Relaxed structures from a DFT study of these cases:
- tetrakis(dimethylamido)hafnium adsorbed on a full inhibitor layer of 1,3-dimethylimidazol-2-ylidene (bound by IMe → C5H7N2* + ½ H2; 3.4 per nm²) on bare Cu(111)
- the reaction Hf(NMe2)4 → C8H23HfN4* + H* (by C-H scission; Hf(NMe2)4 = tetrakis(dimethylamido)hafnium) at a full inhibitor layer of 1,3-dimethylimidazol-2-ylidene (bound by IMe → C5H7N2* + ½ H2; 3.4 per nm²) on bare Cu(111)
- the reaction Hf(NMe2)4 → Hf(NMe2)3* + NMe2* (Hf(NMe2)4 = tetrakis(dimethylamido)hafnium) at a full inhibitor layer of 1,3-dimethylimidazol-2-ylidene (bound by IMe → C5H7N2* + ½ H2; 3.4 per nm²) on bare Cu(111)
- tetrakis(dimethylamido)hafnium adsorbed on a full inhibitor layer of 1,3-dimethylimidazol-2-ylidene (bound by IMe → C5H7N2* + ½ H2; 3.4 per nm²), less one molecule per cell, on bare Cu(111)
- the reaction Hf(NMe2)4 → C8H23HfN4* + H* (by C-H scission; Hf(NMe2)4 = tetrakis(dimethylamido)hafnium) at a full inhibitor layer of 1,3-dimethylimidazol-2-ylidene (bound by IMe → C5H7N2* + ½ H2; 3.4 per nm²), less one molecule per cell, on bare Cu(111)
- the reaction Hf(NMe2)4 → Hf(NMe2)3* + NMe2* (Hf(NMe2)4 = tetrakis(dimethylamido)hafnium) at a full inhibitor layer of 1,3-dimethylimidazol-2-ylidene (bound by IMe → C5H7N2* + ½ H2; 3.4 per nm²), less one molecule per cell, on bare Cu(111)

They can include metastable forms and reference structures, such as a clean host or a free molecule. Learned potentials proposed many of the starting structures, and made any amorphous part.

A slab (C28Cu108H52HfN12), relaxed in r2SCAN+rVV10 with the first 54 atoms held:
201
Lattice="13.0813 0 0 -6.5407 11.3288 0 0 0 30" pbc="T T F"
Cu 2.907 0 6
Cu 7.267 0 6
Cu 11.628 0 6
Cu 0.727 1.259 6
Cu 5.087 1.259 6
Cu 9.448 1.259 6
Cu -1.454 2.518 6
Cu 2.907 2.518 6
Cu 7.267 2.518 6
Cu 0.727 3.776 6
Cu 5.087 3.776 6
Cu 9.448 3.776 6
Cu -1.454 5.035 6
Cu 2.907 5.035 6
Cu 7.267 5.035 6
Cu -3.634 6.294 6
Cu 0.727 6.294 6
Cu 5.087 6.294 6
Cu -1.454 7.553 6
Cu 2.907 7.553 6
Cu 7.267 7.553 6
Cu -3.634 8.811 6
Cu 0.727 8.811 6
Cu 5.087 8.811 6
Cu -5.814 10.07 6
Cu -1.453 10.07 6
Cu 2.907 10.07 6
Cu 1.454 0 8.056
Cu 5.814 0 8.056
Cu 10.174 0 8.056
Cu -0.727 1.259 8.056
Cu 3.634 1.259 8.056
Cu 7.994 1.259 8.056
Cu 1.454 2.518 8.056
Cu 5.814 2.518 8.056
Cu 10.174 2.518 8.056
Cu -0.727 3.776 8.056
Cu 3.634 3.776 8.056
Cu 7.994 3.776 8.056
Cu -2.907 5.035 8.056
Cu 1.454 5.035 8.056
Cu 5.814 5.035 8.056
Cu -0.727 6.294 8.056
Cu 3.634 6.294 8.056
Cu 7.994 6.294 8.056
Cu -2.907 7.553 8.056
Cu 1.454 7.553 8.056
Cu 5.814 7.553 8.056
Cu -5.087 8.811 8.056
Cu -0.727 8.811 8.056
Cu 3.634 8.811 8.056
Cu -2.907 10.07 8.056
Cu 1.454 10.07 8.056
Cu 5.814 10.07 8.056
Cu 13.071 0.001 10.12
Cu 2.139 1.236 10.098
Cu 6.534 1.25 10.071
Cu 10.897 1.234 10.085
Cu 4.356 2.522 10.097
Cu 8.698 2.509 10.068
Cu 2.152 3.769 10.11
Cu 6.513 3.788 10.148
Cu 10.894 3.764 10.07
Cu 0.007 5.009 10.091
Cu 4.361 4.992 10.135
Cu -2.199 6.272 10.089
Cu 2.185 6.287 10.094
Cu 6.536 6.27 10.092
Cu 4.351 7.54 10.105
Cu 0.006 7.563 10.105
Cu -2.187 8.793 10.093
Cu 6.523 8.788 10.078
Cu -4.357 10.027 10.088
Cu 0.009 10.056 10.141
Cu 4.345 10.054 10.055
Cu -2.185 11.306 10.071
Cu 2.161 11.303 10.105
Cu 0.015 2.502 10.154
Cu 8.699 5.061 10.162
Cu -4.326 7.534 10.17
Cu 2.16 8.797 10.16
Cu 5.054 1.216 12.059
Cu 9.435 1.272 12.09
Cu 2.847 2.477 12.063
Cu 7.261 2.531 12.08
Cu 11.593 2.485 12.094
Cu 9.442 3.733 12.075
Cu -1.444 4.99 12.066
Cu 2.896 5.031 12.127
Cu 0.742 6.287 12.074
Cu 5.07 6.28 12.114
Cu -1.429 7.516 12.066
Cu 7.262 7.551 12.085
Cu 5.08 8.802 12.135
Cu 7.276 10.011 12.055
Cu -1.479 10.056 12.103
Cu -3.651 11.322 12.067
Cu 5.041 11.308 12.142
Cu 7.257 0.062 12.176
Cu 2.914 7.513 12.191
Cu 2.916 10.057 12.156
Cu 0.677 1.164 12.327
Cu 4.997 3.687 12.331
Cu 0.711 3.777 12.271
Cu 7.247 5.056 12.255
Cu -3.565 6.248 12.331
Cu -3.606 8.83 12.272
Cu 0.717 8.81 12.319
H 4.362 10.089 13.087
C 7.252 0.34 14.138
C 6.902 5.327 14.207
C -3.086 6.447 14.228
C -3.081 8.959 14.206
C 0.533 9.175 14.229
H 7.172 9.925 14.235
C 0.465 1.288 14.269
C 5.298 3.449 14.251
C 0.675 3.787 14.259
H 3.07 1.976 14.376
H 6.251 6.19 14.404
H -2.133 9.466 14.425
H 8.205 0.765 14.462
H 6.475 1.021 14.491
H 10.913 3.724 14.474
H 9.155 3.778 14.632
H 1.62 4.197 14.626
H -0.119 4.436 14.636
H 1.23 6.54 14.558
H -0.546 6.567 14.574
H 4.703 7.811 14.596
H 3.158 8.818 14.638
H 7.834 5.529 14.729
H -3.858 9.536 14.714
H 4.183 0.683 14.841
N 6.281 4.175 14.845
N 0.528 10.398 14.826
N 0.497 2.49 14.903
H 3.137 5.485 14.876
N -3.011 7.649 14.862
C 3.781 1.656 15.139
C 10.095 4.087 15.101
C 0.352 6.867 15.118
H 5.649 10.028 15.138
N -2.936 5.531 15.239
C 3.813 8.107 15.166
C 6.711 10.28 15.162
N 0.363 0.38 15.288
N 4.831 2.645 15.255
N 0.385 8.302 15.263
H 3.466 11.037 15.379
H 4.593 5.592 15.84
C 3.517 5.812 15.864
H 7.169 9.776 16.013
H 3.263 1.568 16.096
H 10.17 3.637 16.091
H 0.364 6.411 16.105
N 3.237 7.204 16.062
C 6.453 3.811 16.16
C -2.841 7.491 16.218
C 0.376 10.282 16.191
C 10.028 0.225 16.341
H 10.808 1.002 16.286
C 0.423 2.338 16.27
C 5.542 2.84 16.419
H 9.068 0.757 16.462
C 0.334 1.008 16.512
C -2.794 6.158 16.459
C 0.288 8.958 16.468
H 3.067 5.201 16.654
H 7.174 4.295 16.796
H 0.377 11.143 16.837
H 0.455 3.183 16.936
H -2.757 8.334 16.881
H 5.327 2.289 17.319
H 7.298 6.882 17.327
H 0.223 0.451 17.427
H -2.676 5.606 17.376
H 0.186 8.433 17.401
N 3.725 10.63 17.423
Hf 3.952 8.577 17.476
H 5.665 6.249 17.577
H 1.486 6.622 17.963
C 6.415 6.933 17.987
N 5.887 8.275 18.083
H -5.33 9.291 18.144
C 6.814 9.172 18.718
C 3.662 11.314 18.695
H 10.962 0.783 18.774
H 6.368 10.162 18.84
H 9.221 0.463 18.862
H 6.716 6.535 18.971
C 1.736 6.862 18.998
N 2.87 7.749 19.043
H 1.942 5.913 19.523
H 0.839 7.292 19.481
H 3.827 10.623 19.529
H 7.109 8.814 19.719
C 3.29 7.966 20.411
H 4.209 8.558 20.451
H 3.498 7.014 20.928
H 2.527 8.493 21.008

A slab (C20Cu108H28N8), relaxed in r2SCAN+rVV10 with the first 54 atoms held:
164
Lattice="13.0813 0 0 -6.5407 11.3288 0 0 0 25" pbc="T T F"
Cu 2.907 0 6
Cu 7.267 0 6
Cu 11.628 0 6
Cu 0.727 1.259 6
Cu 5.087 1.259 6
Cu 9.448 1.259 6
Cu -1.454 2.518 6
Cu 2.907 2.518 6
Cu 7.267 2.518 6
Cu 0.727 3.776 6
Cu 5.087 3.776 6
Cu 9.448 3.776 6
Cu -1.454 5.035 6
Cu 2.907 5.035 6
Cu 7.267 5.035 6
Cu -3.634 6.294 6
Cu 0.727 6.294 6
Cu 5.087 6.294 6
Cu -1.454 7.553 6
Cu 2.907 7.553 6
Cu 7.267 7.553 6
Cu -3.634 8.811 6
Cu 0.727 8.811 6
Cu 5.087 8.811 6
Cu -5.814 10.07 6
Cu -1.453 10.07 6
Cu 2.907 10.07 6
Cu 1.454 0 8.056
Cu 5.814 0 8.056
Cu 10.174 0 8.056
Cu -0.727 1.259 8.056
Cu 3.634 1.259 8.056
Cu 7.994 1.259 8.056
Cu 1.454 2.518 8.056
Cu 5.814 2.518 8.056
Cu 10.174 2.518 8.056
Cu -0.727 3.776 8.056
Cu 3.634 3.776 8.056
Cu 7.994 3.776 8.056
Cu -2.907 5.035 8.056
Cu 1.454 5.035 8.056
Cu 5.814 5.035 8.056
Cu -0.727 6.294 8.056
Cu 3.634 6.294 8.056
Cu 7.994 6.294 8.056
Cu -2.907 7.553 8.056
Cu 1.454 7.553 8.056
Cu 5.814 7.553 8.056
Cu -5.087 8.811 8.056
Cu -0.727 8.811 8.056
Cu 3.634 8.811 8.056
Cu -2.907 10.07 8.056
Cu 1.454 10.07 8.056
Cu 5.814 10.07 8.056
Cu -0.004 0.007 10.106
Cu 2.136 1.235 10.097
Cu 6.538 1.245 10.084
Cu 10.895 1.247 10.08
Cu 4.355 2.521 10.094
Cu 8.7 2.507 10.076
Cu 2.155 3.768 10.104
Cu 6.515 3.786 10.143
Cu 10.894 3.763 10.077
Cu 0.006 5.005 10.097
Cu 4.368 4.999 10.138
Cu -2.2 6.271 10.096
Cu 2.178 6.281 10.081
Cu 6.537 6.277 10.086
Cu 4.359 7.518 10.096
Cu 0.006 7.568 10.11
Cu -2.188 8.795 10.093
Cu 2.15 8.795 10.131
Cu 6.528 8.789 10.063
Cu -4.36 10.027 10.092
Cu 4.343 10.057 10.073
Cu -2.188 11.303 10.068
Cu 2.157 11.312 10.1
Cu 0.014 2.506 10.166
Cu 8.695 5.06 10.174
Cu -4.323 7.535 10.164
Cu 0.018 10.06 10.161
Cu 5.051 1.202 12.055
Cu 9.451 1.252 12.103
Cu 2.84 2.471 12.06
Cu 7.259 2.541 12.088
Cu 11.587 2.489 12.114
Cu 9.429 3.738 12.087
Cu -1.448 4.991 12.078
Cu 2.896 5.038 12.11
Cu 0.74 6.287 12.075
Cu -1.43 7.519 12.066
Cu 2.919 7.523 12.132
Cu 7.271 7.577 12.068
Cu 5.064 8.799 12.092
Cu 2.915 10.044 12.114
Cu 7.239 10.019 12.053
Cu -1.466 10.056 12.101
Cu -3.658 11.319 12.067
Cu 5.035 11.299 12.098
Cu 7.275 0.071 12.221
Cu 5.086 6.288 12.162
Cu 0.668 1.163 12.33
Cu 4.991 3.66 12.295
Cu 0.723 3.778 12.291
Cu 7.212 5.083 12.254
Cu -3.582 6.254 12.335
Cu -3.61 8.845 12.271
Cu 0.735 8.802 12.358
C 6.483 5.663 14.097
C 7.466 0.313 14.19
C 5.171 3.576 14.231
H 5.762 6.492 14.215
C -3.132 8.992 14.216
C 0.474 1.295 14.268
C 0.827 3.775 14.284
C -3.267 6.485 14.254
C 0.587 9.164 14.275
H 7.12 9.88 14.312
H 3.178 1.746 14.376
H -2.159 9.451 14.433
H 8.487 0.598 14.472
H 8.878 3.874 14.549
H 6.8 1.083 14.594
H 10.641 3.734 14.601
H 1.801 4.142 14.632
H 7.386 5.993 14.617
H -0.559 6.567 14.611
H 0.063 4.449 14.679
H 1.21 6.5 14.669
H -3.881 9.617 14.713
N 5.935 4.526 14.828
H 5.45 10.17 14.805
H 4.534 0.727 14.869
N 0.591 2.481 14.921
N -3.143 7.687 14.883
N 0.619 10.388 14.872
C 9.769 4.134 15.129
C 6.494 10.31 15.099
C 3.933 1.597 15.151
C 0.32 6.864 15.189
N 0.261 0.385 15.27
N 4.752 2.786 15.265
N -3.209 5.573 15.275
N 0.382 8.301 15.314
H 6.693 9.79 16.037
H 3.436 1.413 16.105
H 9.701 3.686 16.12
C 6.008 4.332 16.188
H 0.27 6.427 16.186
C -3.021 7.529 16.245
C 0.427 10.286 16.231
C 0.451 2.322 16.281
C 0.234 1.003 16.502
C 5.269 3.228 16.465
C -3.064 6.197 16.496
C 0.277 8.969 16.513
H 6.561 4.996 16.831
H -2.906 8.372 16.903
H 0.436 11.153 16.87
H 0.525 3.153 16.96
H 0.059 0.453 17.412
H 5.051 2.731 17.395
H -3.009 5.643 17.417
H 0.108 8.453 17.442

A slab (C28Cu108H52HfN12), relaxed in r2SCAN+rVV10 with the first 54 atoms held:
201
Lattice="13.0813 0 0 -6.5407 11.3288 0 0 0 30" pbc="T T F"
Cu 2.907 0 6
Cu 7.267 0 6
Cu 11.628 0 6
Cu 0.727 1.259 6
Cu 5.087 1.259 6
Cu 9.448 1.259 6
Cu -1.454 2.518 6
Cu 2.907 2.518 6
Cu 7.267 2.518 6
Cu 0.727 3.776 6
Cu 5.087 3.776 6
Cu 9.448 3.776 6
Cu -1.454 5.035 6
Cu 2.907 5.035 6
Cu 7.267 5.035 6
Cu -3.634 6.294 6
Cu 0.727 6.294 6
Cu 5.087 6.294 6
Cu -1.454 7.553 6
Cu 2.907 7.553 6
Cu 7.267 7.553 6
Cu -3.634 8.811 6
Cu 0.727 8.811 6
Cu 5.087 8.811 6
Cu -5.814 10.07 6
Cu -1.453 10.07 6
Cu 2.907 10.07 6
Cu 1.454 0 8.056
Cu 5.814 0 8.056
Cu 10.174 0 8.056
Cu -0.727 1.259 8.056
Cu 3.634 1.259 8.056
Cu 7.994 1.259 8.056
Cu 1.454 2.518 8.056
Cu 5.814 2.518 8.056
Cu 10.174 2.518 8.056
Cu -0.727 3.776 8.056
Cu 3.634 3.776 8.056
Cu 7.994 3.776 8.056
Cu -2.907 5.035 8.056
Cu 1.454 5.035 8.056
Cu 5.814 5.035 8.056
Cu -0.727 6.294 8.056
Cu 3.634 6.294 8.056
Cu 7.994 6.294 8.056
Cu -2.907 7.553 8.056
Cu 1.454 7.553 8.056
Cu 5.814 7.553 8.056
Cu -5.087 8.811 8.056
Cu -0.727 8.811 8.056
Cu 3.634 8.811 8.056
Cu -2.907 10.07 8.056
Cu 1.454 10.07 8.056
Cu 5.814 10.07 8.056
Cu 13.075 0.005 10.094
Cu 6.534 1.243 10.075
Cu 10.867 1.244 10.091
Cu 0.008 2.479 10.121
Cu 8.727 2.491 10.084
Cu -2.168 3.779 10.106
Cu 2.183 3.761 10.083
Cu 6.519 3.753 10.093
Cu -0.018 5.011 10.112
Cu 8.724 5.053 10.098
Cu 2.173 6.269 10.06
Cu 6.532 6.28 10.085
Cu -0.013 7.541 10.067
Cu 4.359 7.51 10.091
Cu -2.208 8.801 10.087
Cu 2.18 8.822 10.119
Cu 6.533 8.788 10.063
Cu 4.316 10.046 10.097
Cu -4.364 10.057 10.085
Cu -0.006 10.055 10.081
Cu -2.201 11.32 10.074
Cu 2.156 1.271 10.151
Cu 4.334 2.542 10.175
Cu 4.398 5.018 10.163
Cu -2.2 6.251 10.18
Cu -4.338 7.544 10.156
Cu 2.192 11.313 10.172
Cu 7.231 10.013 12.049
Cu 2.904 0.021 12.09
Cu 5.074 1.219 12.086
Cu 7.264 2.476 12.067
Cu 11.615 2.473 12.072
Cu 0.739 3.74 12.095
Cu 9.45 3.773 12.05
Cu 7.284 5.003 12.051
Cu 2.91 5.058 12.074
Cu 0.737 6.299 12.072
Cu 2.885 7.509 12.067
Cu 7.245 7.546 12.089
Cu -1.444 7.562 12.073
Cu 0.685 8.787 12.115
Cu 5.056 8.804 12.062
Cu -1.446 10.072 12.102
Cu 0.685 11.3 12.116
Cu 5.016 11.277 12.059
Cu -3.623 8.887 12.226
Cu 0.634 1.138 12.312
Cu 9.431 1.273 12.277
Cu 2.869 2.553 12.278
Cu 5.139 3.741 12.34
Cu -1.419 4.98 12.298
Cu 5.111 6.326 12.26
Cu 9.429 6.304 12.338
Cu 2.848 9.989 12.387
C 0.859 0.999 14.243
C 2.242 3.049 14.16
H 1.534 3.892 14.232
C 5.582 6.475 14.204
C -3.46 9.114 14.206
C 9.393 1.359 14.267
C 5.423 3.973 14.263
N -1.023 5.005 14.265
C 9.192 6.652 14.253
H 2.421 7.557 14.278
C 2.726 10.185 14.339
H 9.583 4.009 14.449
H 6.564 6.909 14.426
H -0.893 7.104 14.384
H 4.522 1.366 14.519
H -2.425 9.339 14.496
H 5.29 10.562 14.481
H 8.512 1.919 14.599
H 6.703 9.518 14.64
H -4.084 9.914 14.617
H 6.275 1.217 14.661
H 10.273 1.883 14.653
H -0.952 2.955 14.723
H 3.124 3.362 14.719
H 7.838 4.08 14.691
H 4.845 7.131 14.672
N 9.34 0.07 14.948
N 1.65 1.916 14.863
N 5.529 5.18 14.889
N -3.842 7.869 14.869
C -0.876 6.185 14.988
C 5.383 1.624 15.145
C 8.799 4.355 15.127
C 6.149 10.335 15.115
C -0.92 3.953 15.174
N 0.441 0.182 15.26
N 5.479 3.064 15.29
N 8.916 5.786 15.275
C 2.445 7.883 15.324
N 2.669 9.305 15.39
H 0.132 6.221 15.53
H 0.077 3.973 15.75
H -1.691 6.326 15.775
H 1.482 7.652 15.785
H 3.234 7.347 15.855
H -1.746 3.967 15.964
H 5.26 1.179 16.134
H 8.912 3.888 16.106
H 5.802 10.026 16.102
C 1.742 1.67 16.212
C -4.109 7.761 16.216
C 5.637 5.027 16.253
C 2.798 11.281 16.319
C 0.985 0.571 16.466
C 5.607 3.694 16.509
C 8.771 6.444 16.477
H -1.358 8.253 16.537
C 2.714 9.96 16.602
H 2.324 2.294 16.867
H 2.207 5.504 16.88
H 5.739 5.874 16.91
H -4.111 8.623 16.862
H 9.395 0.815 16.961
H -0.031 9.103 17.341
H 0.795 0.033 17.379
H 5.661 3.146 17.435
H 8.524 5.924 17.387
Hf -0.6 5.271 17.451
C -0.879 8.421 17.5
H 2.677 9.429 17.539
H 3.017 4.121 17.593
H 11.409 2.537 17.785
C 2.323 4.942 17.814
N -0.438 7.18 18.117
H -1.603 8.945 18.141
H 9.713 2.851 18.2
N 1.043 4.466 18.305
C 10.754 3.031 18.511
H 2.82 5.602 18.542
N -2.04 4.45 18.607
H 1.789 2.706 19.199
H 1.094 8.133 19.228
C 1.194 3.598 19.447
H 9.152 4.942 19.417
C 0.232 7.466 19.375
H 10.9 2.526 19.477
C -2.856 5.089 19.616
H -2.658 6.161 19.643
H 0.22 3.269 19.81
H 0.585 6.548 19.848
H -0.448 7.971 20.077
H 1.712 4.109 20.274
H -2.659 4.671 20.614
